Relaxed crystal structures

Ca3TaN3 (Cmcm), relaxed in r2SCAN:
{"group": "Cmcm", "cell": {"a": 8.738, "b": 10.627, "c": 5.146}, "sites": [["Ca", "4c", 0, 0.107, 0.25], ["Ca", "8g", 0.2194, 0.3889, 0.25], ["Ta", "4c", 0, 0.6918, 0.25], ["N", "4c", 0, 0.874, 0.25], ["N", "8g", 0.2032, 0.6174, 0.25]]}
